Relaxed structures: Pnma SrZrO3(010) on F-43m TiCoSb(100)

1 cell of SrZrO3(010) on 2 of TiCoSb(100), with [100] along [001]; the film is strained by +1.0% and +0.2% in the plane and −0.3% along its normal. The learned potential PET-MAD placed the film on the substrate, for up to three pairs of terminations. DFT then relaxed up to 6 Å on each side of the interface, with the rest of the substrate held and the rest of the film rigid, and the same atoms of each slab alone.

The interface (16 Co, 30 O, 16 Sb, 10 Sr, 16 Ti and 10 Zr atoms), relaxed in r2SCAN+rVV10:
98
Lattice="4.1292 4.1292 0 -4.1292 4.1292 0 0 0 57.6" pbc="T T F"
Co 0.001 6.198 7.261
Sb -0.003 0.21 8.294
Sb -0.001 3.927 8.3
Ti -1.872 6.199 8.549
Ti 1.872 6.199 8.546
Co -2.065 4.131 9.889
Co 2.064 4.13 9.889
Ti 0.001 0 11.297
Ti 0.001 4.132 11.297
Sb 2.065 2.064 11.369
Sb 2.061 6.194 11.368
Co 0 2.065 12.791
Co 0 6.194 12.791
Sb 0 0 14.251
Ti -2.065 2.065 14.251
Ti 2.065 2.065 14.251
Sb 0 4.129 14.251
Co -2.065 4.129 15.71
Co 2.065 4.129 15.71
Ti 0 0 17.17
Sb -2.065 2.065 17.17
Sb 2.065 2.065 17.17
Ti 0 4.129 17.17
Co 0 2.065 18.63
Co 0 6.194 18.63
Sb 0 0 20.09
Ti -2.065 2.065 20.09
Ti 2.065 2.065 20.09
Sb 0 4.129 20.09
Co -2.065 4.129 21.55
Co 2.065 4.129 21.55
Ti 0 0 23.01
Sb -2.065 2.065 23.01
Sb 2.065 2.065 23.01
Ti 0 4.129 23.01
Co 0 2.065 24.47
Co 0 6.194 24.47
Ti -2.054 2.066 25.94
Ti 2.059 2.063 25.942
Sb 0.004 4.133 25.916
Sb 0.001 8.254 25.921
Co -2.051 4.13 27.365
Co 2.057 4.126 27.38
Ti -0.003 0.136 28.822
Ti 0.02 3.984 28.819
Sb -1.913 6.177 28.885
Sb 1.925 6.208 28.877
Co 0 1.995 30.074
O 1.811 4.134 31.844
O -0.03 1.873 31.914
Zr 2.084 2.117 32.08
Zr 2.008 6.189 32.073
O -1.968 4.133 32.312
O -0.031 6.338 32.443
Sr -4.028 4.228 34.015
Sr 0.017 4.205 33.987
O 1.675 2.296 34.056
O 2.31 5.883 34.053
O -1.814 4.141 35.781
O -0.023 6.488 35.788
Zr 2.04 2.062 36.105
Zr 2.026 6.199 36.102
O -0.024 1.805 36.418
O 1.769 4.139 36.407
O -2.305 2.462 38.134
Sr -0.123 3.999 38.134
Sr 3.963 4.04 38.135
O -1.708 5.969 38.134
O -0.022 1.78 39.872
O 1.75 4.14 39.862
Zr 2.044 2.077 40.179
Zr 2.043 6.206 40.18
O -1.793 4.143 40.495
O -0.02 6.503 40.488
O 1.667 2.312 42.225
Sr -4.005 4.242 42.225
Sr 0.079 4.281 42.225
O 2.263 5.821 42.225
O -1.79 4.142 43.954
O -0.019 6.503 43.962
Zr 2.044 2.077 44.27
Zr 2.044 6.206 44.27
O -0.021 1.781 44.578
O 1.752 4.14 44.588
O -2.301 2.466 46.3
Sr -0.135 4.002 46.283
Sr 3.97 4.028 46.281
O -1.7 5.984 46.3
O -0.029 1.696 48.081
O 1.665 4.134 48.08
Zr -2.08 2.101 48.39
Zr 2.069 2.081 48.39
O -1.709 4.139 48.651
O -0.022 6.582 48.651
Sr 0.06 0.27 50.22
Sr 0.238 4.217 50.221
O 1.628 2.229 50.378
O 2.195 5.79 50.379

The strained slab of Pnma SrZrO3(010) alone (30 O, 10 Sr and 10 Zr atoms), relaxed in r2SCAN+rVV10:
50
Lattice="4.1292 4.1292 0 -4.1292 4.1292 0 0 0 32" pbc="T T F"
O 1.956 4.144 6.719
O -0.016 1.989 6.751
Zr -2.027 2.044 7.01
Zr 2.018 2.136 7.009
O -2.024 4.14 7.231
O -0.02 6.266 7.233
Sr -4.051 4.159 8.83
Sr -0.002 4.234 8.825
O 1.725 2.352 8.951
O 2.303 5.866 8.951
O -1.821 4.145 10.662
O -0.015 6.471 10.677
Zr 2.039 2.06 11.008
Zr 2.029 6.198 11.009
O -0.016 1.832 11.322
O 1.803 4.144 11.335
O -2.3 2.467 13.03
Sr -0.118 4.003 13.03
Sr 3.968 4.045 13.031
O -1.703 5.974 13.03
O -0.017 1.785 14.768
O 1.755 4.144 14.758
Zr -2.081 2.081 15.076
Zr 2.049 2.082 15.075
O -1.787 4.147 15.391
O -0.015 6.507 15.384
O 1.672 2.317 17.121
Sr -4 4.247 17.121
Sr 0.084 4.285 17.121
O 2.268 5.826 17.121
O -1.785 4.147 18.85
O -0.014 6.507 18.858
Zr -2.08 2.081 19.166
Zr 2.049 2.082 19.166
O -0.016 1.786 19.474
O 1.757 4.145 19.484
O -2.296 2.471 21.196
Sr -0.13 4.006 21.179
Sr 3.975 4.033 21.177
O -1.695 5.989 21.196
O -0.023 1.701 22.977
O 1.67 4.138 22.976
Zr -2.075 2.106 23.286
Zr 2.075 2.086 23.286
O -1.704 4.143 23.547
O -0.017 6.587 23.547
Sr 0.065 0.275 25.116
Sr 0.243 4.222 25.117
O 1.633 2.233 25.274
O 2.2 5.795 25.275

The interface (16 Co, 30 O, 16 Sb, 10 Sr, 16 Ti and 10 Zr atoms), relaxed in r2SCAN+rVV10:
98
Lattice="4.1292 4.1292 0 -4.1292 4.1292 0 0 0 57.6" pbc="T T F"
Co 0.001 6.198 7.207
Sb -0.003 0.21 8.24
Sb -0.001 3.927 8.245
Ti -1.872 6.199 8.495
Ti 1.872 6.199 8.492
Co -2.065 4.131 9.835
Co 2.064 4.13 9.835
Ti 0.001 0 11.243
Ti 0.001 4.132 11.243
Sb 2.065 2.064 11.315
Sb 2.061 6.194 11.314
Co 0 2.065 12.737
Co 0 6.194 12.737
Sb 0 0 14.197
Ti -2.065 2.065 14.197
Ti 2.065 2.065 14.197
Sb 0 4.129 14.197
Co -2.065 4.129 15.656
Co 2.065 4.129 15.656
Ti 0 0 17.116
Sb -2.065 2.065 17.116
Sb 2.065 2.065 17.116
Ti 0 4.129 17.116
Co 0 2.065 18.576
Co 0 6.194 18.576
Sb 0 0 20.036
Ti -2.065 2.065 20.036
Ti 2.065 2.065 20.036
Sb 0 4.129 20.036
Co -2.065 4.129 21.496
Co 2.065 4.129 21.496
Ti 0 0 22.956
Sb -2.065 2.065 22.956
Sb 2.065 2.065 22.956
Ti 0 4.129 22.956
Co 0 2.065 24.416
Co 0 6.194 24.416
Ti -2.056 2.073 25.893
Ti 2.059 2.071 25.9
Sb 0.003 4.138 25.852
Sb 4.128 4.129 25.858
Co -2.03 4.145 27.308
Co 2.03 4.132 27.32
Ti 0.002 0.09 28.724
Ti 0.01 4.053 28.76
Sb 1.95 6.215 28.839
Sb -1.959 6.193 28.879
Co -0.008 1.762 30.099
O -0.395 1.494 31.873
O 0.096 4.901 31.875
Sr -1.987 3.543 31.972
Sr 2.123 3.565 31.991
O -2.134 5.748 33.597
O 0.24 7.486 33.568
Zr -0.058 5.421 33.837
Zr -0.056 1.313 33.916
O -0.406 3.34 34.23
O 2 5.086 34.169
O 0.323 1.041 35.938
O -0.278 5.795 35.934
Sr -2.241 3.205 35.96
Sr 1.874 3.248 35.951
O -0.355 3.346 37.657
O 2.002 5.116 37.666
Zr -0.061 1.284 37.974
Zr -0.062 5.413 37.974
O -2.125 5.709 38.282
O 0.232 7.478 38.29
O -0.439 1.519 40.019
Sr 2.148 3.449 40.019
Sr -2.026 3.487 40.019
O 0.158 5.028 40.019
O 0.234 7.478 41.749
O -2.124 5.709 41.756
Zr -0.061 1.284 42.065
Zr -0.061 5.413 42.064
O -0.353 3.347 42.383
O 2.003 5.117 42.372
O 0.316 1.047 44.11
Sr -2.228 3.205 44.11
Sr 1.858 3.247 44.111
O -0.281 5.798 44.11
O -0.355 3.346 45.838
O 2.002 5.116 45.848
Zr -0.072 1.262 46.137
Zr -0.084 5.405 46.138
O -2.127 5.715 46.458
O 0.239 7.475 46.469
O -0.391 1.531 48.19
O 0.175 5.067 48.19
Sr -2.096 3.446 48.314
Sr 2.101 3.38 48.312
O -2.133 5.486 49.92
O 0.016 7.466 49.921
Zr -0.092 1.341 50.135
Zr -0.006 5.38 50.135
O -0.192 3.342 50.405
O 2.001 5.277 50.385

The strained slab of Pnma SrZrO3(010) alone (30 O, 10 Sr and 10 Zr atoms), relaxed in r2SCAN+rVV10:
50
Lattice="4.1292 4.1292 0 -4.1292 4.1292 0 0 0 32" pbc="T T F"
O -0.46 1.513 6.731
O 0.1 5.08 6.731
Sr -1.858 3.501 6.895
Sr 2.09 3.682 6.897
O -2.116 5.878 8.466
O 0.337 7.554 8.463
Zr -0.024 1.365 8.72
Zr -0.046 5.517 8.72
O -0.431 3.418 9.023
O 2.006 5.11 9.022
O 0.321 1.132 10.801
Sr -2.228 3.284 10.826
Sr 1.872 3.313 10.827
O -0.275 5.866 10.802
O -0.347 3.421 12.523
O 2.01 5.19 12.532
Zr -0.053 1.358 12.839
Zr -0.054 5.487 12.84
O -2.117 5.784 13.148
O 0.239 7.553 13.155
O -0.431 1.593 14.885
Sr 2.156 3.524 14.885
Sr -2.018 3.562 14.885
O 0.166 5.102 14.885
O -2.116 5.784 16.622
O 0.242 7.553 16.614
Zr -0.053 1.358 16.93
Zr -0.053 5.487 16.93
O -0.345 3.421 17.248
O 2.011 5.191 17.238
O 0.324 1.121 18.976
Sr -2.22 3.28 18.976
Sr 1.866 3.321 18.976
O -0.273 5.872 18.976
O -0.347 3.421 20.704
O 2.01 5.19 20.713
Zr -0.064 1.337 21.002
Zr -0.076 5.479 21.004
O -2.119 5.789 21.324
O 0.246 7.55 21.335
O -0.383 1.605 23.055
O 0.183 5.142 23.055
Sr -2.088 3.521 23.18
Sr 2.108 3.454 23.177
O -2.126 5.561 24.786
O 0.023 7.54 24.786
Zr -0.084 1.416 25.001
Zr 0.002 5.454 25
O -0.184 3.417 25.27
O 2.009 5.352 25.251
